Relaxed structures from a DFT study of the reaction In* + NbCl5(g) → [1 Nb in In's place, with 2 Cl adsorbed]* + InCl3(g) at a top In atom (originally bonded to 5 O) on bare bixbyite In2O3(111)

They can include metastable forms and reference structures, such as a clean host or a free molecule. Learned potentials proposed many of the starting structures, and made any amorphous part.

A slab (Cl2In47NbO72), relaxed in r2SCAN+rVV10 with the first 40 atoms held:
122
Lattice="14.3236 0 0 -7.1618 12.4046 0 0 0 27.5" pbc="T T F"
O -0.072 6.263 6
O 1.769 9.211 6
O -1.705 9.331 6
O 3.417 6.011 6.369
O -3.668 6.436 6.37
O 0.243 12.359 6.369
O 10.505 0.03 6.508
O 8.788 2.981 6.468
O 1.933 3.287 6.508
O 5.347 3.3 6.468
O 7.343 6.12 6.468
O 9.039 9.083 6.508
In -0.003 8.268 6.784
In 6.966 1.944 6.857
In 9.152 5.06 6.857
In 5.36 5.396 6.857
In -1.804 5.543 6.966
In 3.259 8.071 6.965
In -1.463 11.191 6.966
In 10.611 2.016 7.104
In 3.6 2.203 7.105
In 1.517 5.307 7.093
In 7.267 8.181 7.105
In -3.327 8.433 7.094
In 1.802 11.065 7.093
In 0.326 2.225 7.333
In -5.4 11.005 7.333
In 5.066 11.575 7.333
O 1.904 0.682 7.372
O 12.775 1.308 7.37
O 6.798 10.41 7.373
O 5.116 0.781 7.595
O 11.085 4.04 7.595
O 5.277 7.579 7.595
O -0.346 4.232 7.854
O 3.665 9.989 7.854
O -3.326 10.585 7.854
O 1.596 7.308 8.069
O -1.633 7.364 8.07
O 0.03 10.133 8.069
O 8.812 5.188 8.941
O 7.187 2.214 8.968
O 5.458 5.025 8.976
O 10.516 1.828 9.229
O 7.473 8.197 9.242
O 3.544 2.382 9.251
O 1.898 4.878 9.328
O 1.972 11.656 9.34
O -3.928 8.294 9.351
O 0.311 1.976 9.487
O -5.599 11.171 9.482
O 5.288 11.683 9.468
In 5.378 1.209 9.742
In 10.546 3.999 9.745
In 5.566 7.139 9.786
In 6.855 10.224 9.837
In 2.053 0.861 9.89
In 12.566 1.344 9.886
In 7.198 4.162 9.927
In -0.021 4.136 9.972
In -3.597 10.325 9.964
In 3.578 10.363 9.979
In 3.75 4.315 10.107
In 1.714 6.932 10.124
In -2.054 7.442 10.113
In 0.31 10.447 10.121
In 8.713 1.153 10.168
In 8.966 6.991 10.188
O 1.917 9.015 10.45
O -1.596 9.531 10.447
O -0.341 6.265 10.472
O -1.942 3.387 10.593
O 5.186 9.049 10.586
O -3.254 12.364 10.578
O 10.837 5.89 10.707
O 3.782 6.431 10.746
O 6.85 0.061 10.767
O 8.865 3.286 10.961
O 7.078 6.06 10.995
O 5.601 3.047 11.084
O 12.696 0.938 11.938
O 7.148 10.545 11.888
O 1.783 1.036 11.984
O 0.345 4.051 12.073
O -3.837 10.085 12.09
O 3.497 10.695 12.105
O 9.074 0.822 12.24
O 3.37 4.086 12.177
O 9.202 7.496 12.34
O 1.496 7.002 12.448
O 0.342 10.179 12.442
In -0.334 6.033 12.631
O -1.919 7.582 12.575
In 2.126 9.108 12.614
In -1.767 9.664 12.587
In 10.733 6.084 12.837
In -3.784 12.229 12.827
In -1.519 2.942 12.878
In 3.487 6.131 12.93
In 5.347 9.59 12.86
In 9.049 2.896 13.045
Nb 5.303 3.172 12.961
In 8.624 9.49 12.99
In 0.107 12.327 12.961
In 1.803 2.891 13.106
In 7.378 6.32 13.072
In 0.007 0.019 13.183
In 10.993 0.152 13.163
O 6.929 2.303 13.42
O -1.949 4.969 13.425
O 5.555 5.03 13.417
O 3.831 8.149 13.377
O -1.832 11.615 13.388
O 4 1.969 13.532
O 8.977 4.978 13.477
O 10.925 2.259 13.645
O 6.916 8.28 13.574
O -5.418 11.37 13.927
O 0.088 2.01 13.959
O 5.435 11.42 13.966
Cl 2.206 4.892 14.824
Cl 1.745 11.813 14.866

A slab (Cl2In47NbO72), relaxed in r2SCAN+rVV10 with the first 40 atoms held:
122
Lattice="14.3236 0 0 -7.1618 12.4046 0 0 0 27.5" pbc="T T F"
O -0.072 6.263 6
O 1.769 9.211 6
O -1.705 9.331 6
O 3.417 6.011 6.369
O -3.668 6.436 6.37
O 0.243 12.359 6.369
O 10.505 0.03 6.508
O 8.788 2.981 6.468
O 1.933 3.287 6.508
O 5.347 3.3 6.468
O 7.343 6.12 6.468
O 9.039 9.083 6.508
In -0.003 8.268 6.784
In 6.966 1.944 6.857
In 9.152 5.06 6.857
In 5.36 5.396 6.857
In -1.804 5.543 6.966
In 3.259 8.071 6.965
In -1.463 11.191 6.966
In 10.611 2.016 7.104
In 3.6 2.203 7.105
In 1.517 5.307 7.093
In 7.267 8.181 7.105
In -3.327 8.433 7.094
In 1.802 11.065 7.093
In 0.326 2.225 7.333
In -5.4 11.005 7.333
In 5.066 11.575 7.333
O 1.904 0.682 7.372
O 12.775 1.308 7.37
O 6.798 10.41 7.373
O 5.116 0.781 7.595
O 11.085 4.04 7.595
O 5.277 7.579 7.595
O -0.346 4.232 7.854
O 3.665 9.989 7.854
O -3.326 10.585 7.854
O 1.596 7.308 8.069
O -1.633 7.364 8.07
O 0.03 10.133 8.069
O 7.19 2.205 8.97
O 5.446 5.009 8.963
O 8.811 5.152 8.951
O 10.515 1.824 9.24
O 3.535 2.387 9.244
O 7.465 8.188 9.238
O 1.906 4.873 9.31
O -3.913 8.296 9.332
O 1.976 11.655 9.382
O 0.323 1.979 9.476
O -5.599 11.172 9.484
O 5.298 11.67 9.477
In 5.358 1.229 9.717
In 12.585 1.348 9.837
In 10.556 4.015 9.775
In 5.568 7.13 9.785
In 2.056 0.856 9.882
In 7.188 4.145 9.932
In 6.881 10.21 9.898
In -0.011 4.134 9.962
In -3.595 10.32 9.973
In 3.589 10.347 9.98
In 3.748 4.321 10.097
In 1.708 6.923 10.118
In -2.055 7.435 10.129
In 0.299 10.438 10.114
In 8.725 1.149 10.199
In 8.973 6.978 10.16
O -0.324 6.244 10.435
O 1.888 9.023 10.46
O -1.582 9.565 10.486
O -1.929 3.375 10.581
O 5.184 9.042 10.606
O -3.245 12.376 10.578
O 6.848 0.072 10.721
O 10.831 5.889 10.749
O 3.772 6.439 10.742
O 8.856 3.208 10.981
O 7.024 6.012 10.985
O 5.591 3.03 11.088
O 12.75 0.946 11.889
O 1.767 1.037 11.971
O 7.189 10.49 11.954
O 0.35 4.048 12.064
O -3.848 10.104 12.081
O 3.48 10.696 12.113
O 3.36 4.082 12.162
O 9.094 7.495 12.201
O 9.004 0.739 12.433
O 1.489 6.995 12.439
O -1.856 7.582 12.425
In -0.35 6.024 12.601
In 2.104 9.089 12.599
O 0.345 10.237 12.6
In -1.817 9.639 12.655
In 7.086 -0.001 12.834
In -3.832 12.216 12.823
In -1.512 2.981 12.857
In 3.479 6.132 12.928
In 5.378 9.561 12.882
In 11.091 0.181 13.008
Nb 5.263 3.182 12.96
In 7.373 6.332 13.05
In 10.706 6.257 12.965
In 1.792 2.884 13.109
In 9.035 2.928 13.073
In 0.03 -0.001 13.182
In 8.705 9.415 13.16
O 6.888 2.271 13.425
O -1.979 4.996 13.395
O 5.52 5.021 13.424
O 3.813 8.158 13.38
O -1.884 11.625 13.424
O 3.966 1.979 13.538
O 8.955 4.986 13.465
O 10.927 2.237 13.582
O 6.896 8.254 13.643
O 0.066 2.008 13.946
O -5.422 11.394 13.962
O 5.411 11.434 13.953
Cl 2.209 4.886 14.819
Cl -3.864 8.158 14.803

A slab (Cl2In47NbO72), relaxed in r2SCAN+rVV10 with the first 40 atoms held:
122
Lattice="14.3236 0 0 -7.1618 12.4046 0 0 0 27.5" pbc="T T F"
O -0.072 6.263 6
O 1.769 9.211 6
O -1.705 9.331 6
O 3.417 6.011 6.369
O -3.668 6.436 6.37
O 0.243 12.359 6.369
O 10.505 0.03 6.508
O 8.788 2.981 6.468
O 1.933 3.287 6.508
O 5.347 3.3 6.468
O 7.343 6.12 6.468
O 9.039 9.083 6.508
In -0.003 8.268 6.784
In 6.966 1.944 6.857
In 9.152 5.06 6.857
In 5.36 5.396 6.857
In -1.804 5.543 6.966
In 3.259 8.071 6.965
In -1.463 11.191 6.966
In 10.611 2.016 7.104
In 3.6 2.203 7.105
In 1.517 5.307 7.093
In 7.267 8.181 7.105
In -3.327 8.433 7.094
In 1.802 11.065 7.093
In 0.326 2.225 7.333
In -5.4 11.005 7.333
In 5.066 11.575 7.333
O 1.904 0.682 7.372
O 12.775 1.308 7.37
O 6.798 10.41 7.373
O 5.116 0.781 7.595
O 11.085 4.04 7.595
O 5.277 7.579 7.595
O -0.346 4.232 7.854
O 3.665 9.989 7.854
O -3.326 10.585 7.854
O 1.596 7.308 8.069
O -1.633 7.364 8.07
O 0.03 10.133 8.069
O 8.799 5.161 8.936
O 7.195 2.226 8.953
O 5.463 5.012 8.962
O 10.518 1.816 9.234
O 3.532 2.386 9.247
O 7.47 8.196 9.243
O 1.901 4.873 9.315
O -3.926 8.299 9.354
O 1.981 11.661 9.366
O 0.329 1.99 9.484
O -5.588 11.162 9.49
O 5.277 11.68 9.473
In 5.351 1.242 9.706
In 10.542 3.981 9.737
In 12.595 1.355 9.837
In 5.575 7.137 9.779
In 6.856 10.229 9.844
In 2.051 0.85 9.897
In 7.195 4.152 9.921
In -0.023 4.166 9.988
In -3.561 10.316 9.994
In 3.566 10.333 9.996
In 3.752 4.325 10.088
In 1.715 6.92 10.12
In -2.059 7.44 10.126
In 0.315 10.445 10.118
In 8.717 1.152 10.176
In 8.966 6.982 10.173
O -0.344 6.263 10.476
O 1.907 9.006 10.472
O -1.57 9.548 10.496
O -1.937 3.381 10.582
O 5.187 9.05 10.594
O -3.246 12.369 10.587
O 6.838 0.122 10.684
O 10.791 5.852 10.677
O 3.817 6.42 10.729
O 8.858 3.218 10.971
O 7.078 6.041 10.987
O 5.607 3.04 11.082
O 12.762 0.954 11.888
O 7.146 10.542 11.897
O 1.786 1.031 11.994
O 0.338 4.085 12.096
O -3.797 10.064 12.132
O 3.464 10.68 12.139
O 3.382 4.068 12.158
O 1.558 6.921 12.333
O 9.169 7.477 12.33
O 9.016 0.757 12.404
O -2.038 7.536 12.373
O 0.397 10.372 12.365
In -0.342 6.125 12.694
In 2.023 9.052 12.665
In -1.672 9.59 12.694
In 7.076 0.039 12.793
In 10.716 6.062 12.802
In -3.797 12.193 12.827
In -1.487 2.984 12.857
Nb 5.268 3.186 12.949
In 3.501 6.133 12.913
In 5.323 9.576 12.862
In 11.093 0.179 12.992
In 8.631 9.475 12.98
In 1.793 2.904 13.103
In 9.038 2.892 13.058
In 7.367 6.323 13.06
In 0.031 0.018 13.185
O 6.9 2.276 13.416
O -1.954 4.986 13.431
O 5.548 5.034 13.418
O 3.797 8.157 13.383
O -1.854 11.603 13.426
O 4.002 1.962 13.529
O 8.957 4.959 13.468
O 10.942 2.241 13.574
O 6.901 8.28 13.575
O -5.427 11.353 13.939
O 5.423 11.441 13.946
O 0.082 2.009 13.957
Cl -0.075 8.346 14.538
Cl 2.264 4.863 14.819
